Relaxed structures from a DFT study of these cases:
- methoxo(methyl)bis(methylcyclopentadienyl)hafnium adsorbed on a full inhibitor layer of butanethiol (bound by BuSH → C4H9S* + ½ H2; 6.1 per nm²) on bare Cu(111)
- the reaction [C4H9S]* + Hf(MeCp)2Me(OMe) → Me* + [C4H9S]Hf(MeCp)2(OMe)* (Hf(MeCp)2Me(OMe) = methoxo(methyl)bis(methylcyclopentadienyl)hafnium) at a full inhibitor layer of butanethiol (bound by BuSH → C4H9S* + ½ H2; 6.1 per nm²) on bare Cu(111)
- the reaction Hf(MeCp)2Me(OMe) → Hf(MeCp)2(OMe)* + Me* (Hf(MeCp)2Me(OMe) = methoxo(methyl)bis(methylcyclopentadienyl)hafnium) at a full inhibitor layer of butanethiol (bound by BuSH → C4H9S* + ½ H2; 6.1 per nm²) on bare Cu(111)
- methoxo(methyl)bis(methylcyclopentadienyl)hafnium adsorbed on a full inhibitor layer of butanethiol (bound by BuSH → C4H9S* + ½ H2; 6.1 per nm²), less one molecule per cell, on bare Cu(111)
- the reaction Hf(MeCp)2Me(OMe) → Hf(MeCp)2(OMe)* + Me* (Hf(MeCp)2Me(OMe) = methoxo(methyl)bis(methylcyclopentadienyl)hafnium) at a full inhibitor layer of butanethiol (bound by BuSH → C4H9S* + ½ H2; 6.1 per nm²), less one molecule per cell, on bare Cu(111)
- the reaction [C4H9S]* + Hf(MeCp)2Me(OMe) → Me* + [C4H9S]Hf(MeCp)2(OMe) (Hf(MeCp)2Me(OMe) = methoxo(methyl)bis(methylcyclopentadienyl)hafnium) at a full inhibitor layer of butanethiol (bound by BuSH → C4H9S* + ½ H2; 6.1 per nm²), less one molecule per cell, on bare Cu(111)

They can include metastable forms and reference structures, such as a clean host or a free molecule. Learned potentials proposed many of the starting structures, and made any amorphous part.

A slab (C32Cu108H72S8), relaxed in r2SCAN+rVV10 with the first 54 atoms held:
220
Lattice="13.0813 0 0 -6.5407 11.3288 0 0 0 27.5" pbc="T T F"
Cu 2.907 0 6
Cu 7.267 0 6
Cu 11.628 0 6
Cu 0.727 1.259 6
Cu 5.087 1.259 6
Cu 9.448 1.259 6
Cu -1.454 2.518 6
Cu 2.907 2.518 6
Cu 7.267 2.518 6
Cu 0.727 3.776 6
Cu 5.087 3.776 6
Cu 9.448 3.776 6
Cu -1.454 5.035 6
Cu 2.907 5.035 6
Cu 7.267 5.035 6
Cu -3.634 6.294 6
Cu 0.727 6.294 6
Cu 5.087 6.294 6
Cu -1.454 7.553 6
Cu 2.907 7.553 6
Cu 7.267 7.553 6
Cu -3.634 8.811 6
Cu 0.727 8.811 6
Cu 5.087 8.811 6
Cu -5.814 10.07 6
Cu -1.453 10.07 6
Cu 2.907 10.07 6
Cu 1.454 0 8.055
Cu 5.814 0 8.055
Cu 10.174 0 8.055
Cu -0.727 1.259 8.055
Cu 3.634 1.259 8.055
Cu 7.994 1.259 8.055
Cu 1.454 2.518 8.055
Cu 5.814 2.518 8.055
Cu 10.174 2.518 8.055
Cu -0.727 3.776 8.055
Cu 3.634 3.776 8.055
Cu 7.994 3.776 8.055
Cu -2.907 5.035 8.055
Cu 1.454 5.035 8.055
Cu 5.814 5.035 8.055
Cu -0.727 6.294 8.055
Cu 3.634 6.294 8.055
Cu 7.994 6.294 8.055
Cu -2.907 7.553 8.055
Cu 1.454 7.553 8.055
Cu 5.814 7.553 8.055
Cu -5.087 8.811 8.055
Cu -0.727 8.811 8.055
Cu 3.634 8.811 8.055
Cu -2.907 10.07 8.055
Cu 1.454 10.07 8.055
Cu 5.814 10.07 8.055
Cu 2.159 3.77 10.049
Cu 2.164 1.216 10.108
Cu -0.025 2.514 10.106
Cu 4.365 2.499 10.077
Cu 8.714 2.511 10.088
Cu 6.535 3.746 10.077
Cu 10.883 3.78 10.059
Cu -0.042 5.022 10.102
Cu 4.353 5.035 10.085
Cu 8.705 5.033 10.058
Cu -2.187 6.279 10.083
Cu 2.186 6.293 10.099
Cu 6.514 6.308 10.108
Cu -0.017 7.52 10.097
Cu 4.362 7.534 10.125
Cu 8.724 7.538 10.1
Cu 2.173 8.798 10.14
Cu 6.536 8.817 10.139
Cu -4.342 10.062 10.121
Cu 0.012 10.058 10.114
Cu 4.371 10.089 10.114
Cu -2.173 11.297 10.136
Cu 2.184 11.317 10.108
Cu 6.539 11.317 10.114
Cu 6.518 1.229 10.155
Cu 10.892 1.28 10.162
Cu -2.17 8.767 10.178
Cu 2.874 2.543 12.01
Cu 0.775 3.792 12.1
Cu 5.12 3.782 12.088
Cu 9.384 3.789 12.106
Cu 2.899 4.973 12.12
Cu 7.266 5.019 12.051
Cu 0.795 6.221 12.085
Cu 9.425 6.25 12.119
Cu 0.706 8.734 12.15
Cu 2.909 10.103 12.132
Cu 2.941 0.002 12.214
Cu 11.619 0.024 12.19
Cu 0.765 1.302 12.159
Cu 5.058 1.292 12.231
Cu 9.434 1.295 12.156
Cu 7.255 2.554 12.153
Cu -1.486 2.768 12.158
Cu 5.104 6.248 12.225
Cu -1.425 7.231 12.217
Cu 2.902 7.437 12.185
Cu 7.271 7.461 12.155
Cu -3.607 8.776 12.165
Cu 5.111 8.806 12.156
Cu -5.792 10.135 12.155
Cu -1.444 10.097 12.174
Cu 0.73 11.268 12.192
S -2.033 4.937 13.213
S -0.649 1.285 13.895
S -0.839 8.697 13.884
S 3.606 8.734 13.897
S 7.931 8.775 13.898
S 7.973 1.191 13.98
Cu 3.916 3.205 14.098
S 3.562 1.071 14.284
S 4.935 5.113 14.283
H 7.117 4.108 14.674
C -2.122 4.856 15.046
H 7.07 5.841 15.046
H 3.13 11.178 15.037
H 5.299 7.551 15.13
H 10.034 1.575 15.178
H -0.142 4.058 15.208
C 6.539 4.891 15.175
H -3.275 8.048 15.238
H 1.054 7.969 15.195
H -6.006 10.993 15.201
C 9.244 0.827 15.28
H 10.441 3.929 15.307
H -0.217 5.806 15.264
H 0.781 9.709 15.333
H 5.7 1.146 15.412
H -2.729 5.7 15.39
C 4.674 8.412 15.372
C 0.289 8.732 15.355
C -4.069 8.78 15.401
H -3.609 9.771 15.437
C -0.209 0.42 15.464
H 5.322 9.281 15.476
H -1.558 10.866 15.459
C 4.774 0.599 15.6
C -0.718 4.897 15.619
H 5.416 11.251 15.791
H 1.215 1.84 16.209
C 0.285 1.363 16.54
H 3.294 7.226 16.501
H 7.691 7.528 16.539
C 6.311 4.564 16.639
H -0.979 7.527 16.591
C 3.838 8.173 16.611
C -4.877 8.489 16.65
C -0.489 8.504 16.637
H 7.848 0.082 16.731
C 8.629 0.846 16.663
H -0.45 2.161 16.683
H 5.845 3.573 16.72
H 3.081 8.96 16.702
H -1.298 9.238 16.717
H 8.127 1.806 16.829
H 7.414 9.237 16.76
C 4.205 0.908 16.974
H 3.854 1.948 16.994
H 8.316 3.879 17.055
C -0.681 4.854 17.141
H 5.59 5.273 17.063
H 3.32 0.285 17.154
H 1.328 4.061 17.319
H 1.25 5.815 17.263
H 8.069 5.583 17.357
H -1.169 3.94 17.5
C 7.596 4.599 17.462
H -1.271 5.683 17.548
H 3.632 10.988 17.579
H 10.45 1.387 17.673
C 0.751 4.926 17.656
H -5.272 11.191 17.73
C 9.671 0.619 17.754
H 5.466 7.374 17.773
H -3.259 7.677 17.817
H 1.199 7.851 17.801
C 0.501 0.632 17.863
H 6.071 1.374 17.928
C 4.693 8.143 17.874
C -4.011 8.47 17.906
C 0.391 8.581 17.881
H 0.879 9.562 17.917
H 5.232 9.094 17.962
H -3.448 9.409 17.97
H -0.905 11.015 18.023
H 12.662 0.1 18.132
C 5.225 0.699 18.089
H 0.798 4.963 18.746
H 1.827 2.094 18.759
C 7.333 4.311 18.934
C 0.902 1.564 18.997
H 6.899 3.316 19.067
H 3.342 6.946 19.078
H 7.7 7.334 19.148
C 3.879 7.897 19.137
C 9.072 0.639 19.154
H 0.13 2.316 19.178
H -0.854 7.357 19.168
C -0.386 8.344 19.17
C 8.256 8.275 19.178
H 6.622 5.031 19.347
H 3.136 8.686 19.282
H -1.181 9.084 19.297
H 7.529 9.082 19.301
H 1.757 11.203 19.261
H 8.609 1.605 19.366
C 4.641 0.925 19.475
H 8.247 4.362 19.53
H 4.257 1.944 19.578
H 3.81 0.241 19.668
H 9.831 0.456 19.918
H 1.063 1.016 19.928
H 4.515 7.869 20.024
H 0.267 8.4 20.044
H -4.187 8.258 20.064
H 5.391 0.771 20.255

A slab (C46Cu108H92HfOS8, net moment 1 μB), relaxed in r2SCAN+rVV10 with the first 54 atoms held:
256
Lattice="13.0813 0 0 -6.5407 11.3288 0 0 0 32.5" pbc="T T F"
Cu 2.907 0 6
Cu 7.267 0 6
Cu 11.628 0 6
Cu 0.727 1.259 6
Cu 5.087 1.259 6
Cu 9.448 1.259 6
Cu -1.454 2.518 6
Cu 2.907 2.518 6
Cu 7.267 2.518 6
Cu 0.727 3.776 6
Cu 5.087 3.776 6
Cu 9.448 3.776 6
Cu -1.454 5.035 6
Cu 2.907 5.035 6
Cu 7.267 5.035 6
Cu -3.634 6.294 6
Cu 0.727 6.294 6
Cu 5.087 6.294 6
Cu -1.454 7.553 6
Cu 2.907 7.553 6
Cu 7.267 7.553 6
Cu -3.634 8.811 6
Cu 0.727 8.811 6
Cu 5.087 8.811 6
Cu -5.814 10.07 6
Cu -1.453 10.07 6
Cu 2.907 10.07 6
Cu 1.454 0 8.056
Cu 5.814 0 8.056
Cu 10.174 0 8.056
Cu -0.727 1.259 8.056
Cu 3.634 1.259 8.056
Cu 7.994 1.259 8.056
Cu 1.454 2.518 8.056
Cu 5.814 2.518 8.056
Cu 10.174 2.518 8.056
Cu -0.727 3.776 8.056
Cu 3.634 3.776 8.056
Cu 7.994 3.776 8.056
Cu -2.907 5.035 8.056
Cu 1.454 5.035 8.056
Cu 5.814 5.035 8.056
Cu -0.727 6.294 8.056
Cu 3.634 6.294 8.056
Cu 7.994 6.294 8.056
Cu -2.907 7.553 8.056
Cu 1.454 7.553 8.056
Cu 5.814 7.553 8.056
Cu -5.087 8.811 8.056
Cu -0.727 8.811 8.056
Cu 3.634 8.811 8.056
Cu -2.907 10.07 8.056
Cu 1.454 10.07 8.056
Cu 5.814 10.07 8.056
Cu 2.155 1.231 10.113
Cu 6.554 1.228 10.094
Cu -0.026 2.525 10.111
Cu 4.369 2.512 10.082
Cu 8.723 2.515 10.087
Cu 2.182 3.743 10.081
Cu 6.536 3.746 10.087
Cu 10.881 3.787 10.061
Cu -0.039 5.012 10.119
Cu 4.36 5.022 10.118
Cu 8.682 5.037 10.07
Cu -2.186 6.275 10.086
Cu 2.189 6.278 10.1
Cu 6.523 6.305 10.098
Cu -4.358 7.546 10.096
Cu -0.018 7.513 10.099
Cu 4.362 7.529 10.114
Cu 2.166 8.792 10.131
Cu 6.528 8.816 10.136
Cu -4.35 10.067 10.125
Cu 0.009 10.052 10.111
Cu 4.365 10.082 10.1
Cu -2.188 11.28 10.118
Cu 2.194 11.316 10.107
Cu 6.541 11.317 10.109
Cu 10.899 1.291 10.162
Cu -2.173 8.761 10.18
Cu 5.138 1.233 12.062
Cu 0.697 1.309 12.146
Cu 2.978 2.483 12.095
Cu 7.277 2.539 12.13
Cu 0.811 3.783 12.104
Cu 9.372 3.806 12.09
Cu 2.918 4.977 12.134
Cu 7.231 5.025 12.101
Cu 0.784 6.222 12.075
Cu 9.409 6.271 12.107
Cu 7.271 7.491 12.138
Cu 2.896 10.091 12.127
Cu 2.932 0.02 12.215
Cu 9.452 1.297 12.165
Cu -1.478 2.864 12.185
Cu 5.12 3.71 12.176
Cu 5.102 6.286 12.197
Cu -1.438 7.255 12.218
Cu 2.902 7.452 12.168
Cu 0.696 8.722 12.152
Cu -3.611 8.794 12.172
Cu 5.098 8.799 12.156
Cu -5.806 10.137 12.16
Cu -1.458 10.101 12.189
Cu 0.741 11.248 12.173
Cu 5.054 11.301 12.15
S -2.174 4.988 13.319
S 12.248 1.292 13.827
S -0.834 8.734 13.896
S 3.588 8.732 13.901
S 7.942 8.818 13.911
S 7.939 1.206 13.955
S 5.309 4.965 14.053
S 2.857 1.405 14.165
Cu 2.239 3.581 14.179
H 0.886 5.778 14.578
H 2.63 5.974 14.85
H 5.065 2.107 14.911
H 7.447 4.146 14.861
C 1.789 5.284 14.949
H 7.341 5.922 14.946
H 4.805 0.365 15.109
C -2.673 4.916 15.093
C 6.805 4.987 15.139
H 9.97 1.631 15.208
H 5.12 7.404 15.187
H 0.873 9.773 15.226
H -6.042 11.238 15.241
H 3.007 11.24 15.194
C 9.149 0.921 15.332
C 4.352 1.352 15.251
H 9.926 3.947 15.251
H 9.661 5.697 15.254
H 0.959 8.005 15.329
H -3.253 8.27 15.317
C 12.714 0.543 15.444
C 4.65 8.373 15.376
C 0.283 8.863 15.367
C -4.064 8.996 15.411
H 5.431 9.133 15.384
H -3.626 9.997 15.358
H -0.714 4.34 15.727
H -0.997 6.062 15.75
H 5.328 11.24 15.734
C -1.462 5.098 15.981
H 1.634 5.053 16.015
H 0.747 2.22 16.185
C -0.07 1.568 16.516
C 6.348 4.887 16.586
H 7.72 7.812 16.645
H 3.145 9.234 16.648
H -1.214 9.746 16.631
H 7.588 0.402 16.697
C 8.437 1.092 16.655
C 3.91 1.582 16.688
H 8.003 2.098 16.699
H -0.945 2.211 16.673
H 5.783 3.957 16.716
H 3.193 7.482 16.678
H -1.146 8 16.719
C 3.827 8.376 16.652
C -4.874 8.793 16.676
C -0.521 8.897 16.653
H 7.397 9.527 16.716
H 3.524 2.606 16.78
H 5.637 5.696 16.794
H 3.065 0.919 16.911
H 8.204 4.137 17.394
H 5.859 2.001 17.513
C -1.775 5.03 17.471
H 8.048 5.874 17.471
H 1.158 0.216 17.647
H 5.384 0.324 17.62
C 7.488 4.941 17.598
C 5.006 1.348 17.72
H -2.213 4.051 17.713
H -2.543 5.772 17.725
C 0.305 0.881 17.825
H 1.019 9.863 17.806
H 3.247 11.207 17.82
C 9.331 0.874 17.872
H 10.162 1.591 17.854
H 5.442 7.631 17.874
H -3.231 8.147 17.907
H 1.048 8.122 17.901
C 4.704 8.44 17.9
C -4.02 8.907 17.935
C 0.372 8.983 17.887
H 5.284 9.371 17.878
H -3.501 9.874 17.935
H 0.254 4.545 18.043
H 12.559 0.232 18.14
H -0.118 6.26 18.119
C -0.523 5.264 18.305
H 1.483 2.501 18.645
C 0.645 1.859 18.935
C 6.98 4.834 19.03
C 4.51 1.578 19.14
H 7.709 0.32 19.202
C 8.546 1.022 19.171
H -0.203 2.508 19.164
H 6.454 3.889 19.189
H 3.332 7.433 19.245
H 7.734 7.793 19.24
C 3.902 8.365 19.192
C -4.835 8.758 19.213
C -0.419 9.044 19.188
H -1.074 9.919 19.213
H 8.131 2.03 19.258
H 4.16 2.607 19.264
H 6.274 5.639 19.255
H -1.052 8.159 19.304
H 3.188 9.191 19.262
H 7.482 9.538 19.283
H 3.671 0.915 19.375
H -0.718 5.169 19.376
H 7.794 4.89 19.756
H 0.914 1.345 19.858
H 5.294 1.402 19.881
H 9.17 0.84 20.047
H 4.553 8.41 20.068
H -4.203 8.827 20.101
H 0.243 9.096 20.055
H 11.548 0.402 20.27
H 10.967 2.913 20.397
H 10.199 4.495 20.492
C 10.387 3.574 21.049
H 2.68 2.621 21.157
H 9.428 3.09 21.234
H 5.868 10.492 21.204
H -4.586 11.27 21.221
C 11.787 0.065 21.288
H -0.507 5.435 21.779
H 4.306 11.114 21.779
O 12.444 1.06 21.994
C 2.453 2.511 22.207
C -1.991 3.859 22.337
H -3.288 10.818 22.324
C -4.294 11.247 22.271
C -0.909 4.768 22.528
H -4.973 10.568 22.789
C 2.219 1.282 22.878
Hf 0.093 2.558 22.963
H 2.523 4.61 22.951
C 2.395 3.559 23.162
C 10.835 3.242 23.576
H 10.102 2.466 23.745
C -0.555 4.745 23.904
C 1.96 1.589 24.243
C 2.099 2.993 24.415
H 0.212 5.344 24.368
C -1.351 3.766 24.549
H 1.767 0.87 25.025
H 1.958 3.53 25.341
H -1.338 3.52 25.599
